Relaxed crystal structures

ZnGa4Sb4Te (R3m), relaxed in r2SCAN:
{"group": "R3m", "cell": {"a": 4.335, "c": 53.163}, "sites": [["Zn", "3a", 0, 0, 0], ["Ga", "3a", 0, 0, 0.2013], ["Ga", "3a", 0, 0, 0.4015], ["Ga", "3a", 0, 0, 0.6012], ["Ga", "3a", 0, 0, 0.8012], ["Sb", "3a", 0, 0, 0.1511], ["Sb", "3a", 0, 0, 0.551], ["Sb", "3a", 0, 0, 0.751], ["Sb", "3a", 0, 0, 0.951], ["Te", "3a", 0, 0, 0.3514]]}
